Relaxed structures: La2SSe2

In La2SSe2, every La atom was replaced by Sc, Y or Gd. Each began in the structure of La2SSe2, and the atoms and the lattice relaxed within its symmetry.

Y2SSe2 (P-6m2), held on the lattice of La2SSe2, relaxed in PBE (VASP):
{"group": "P-6m2", "cell": {"a": 4.635, "c": 9.438}, "sites": [["S", "1b", 0, 0, 0.5], ["Se", "2i", "2/3", "1/3", 0.1756], ["Y", "1c", "1/3", "2/3", 0], ["Y", "1f", "2/3", "1/3", 0.5]]}
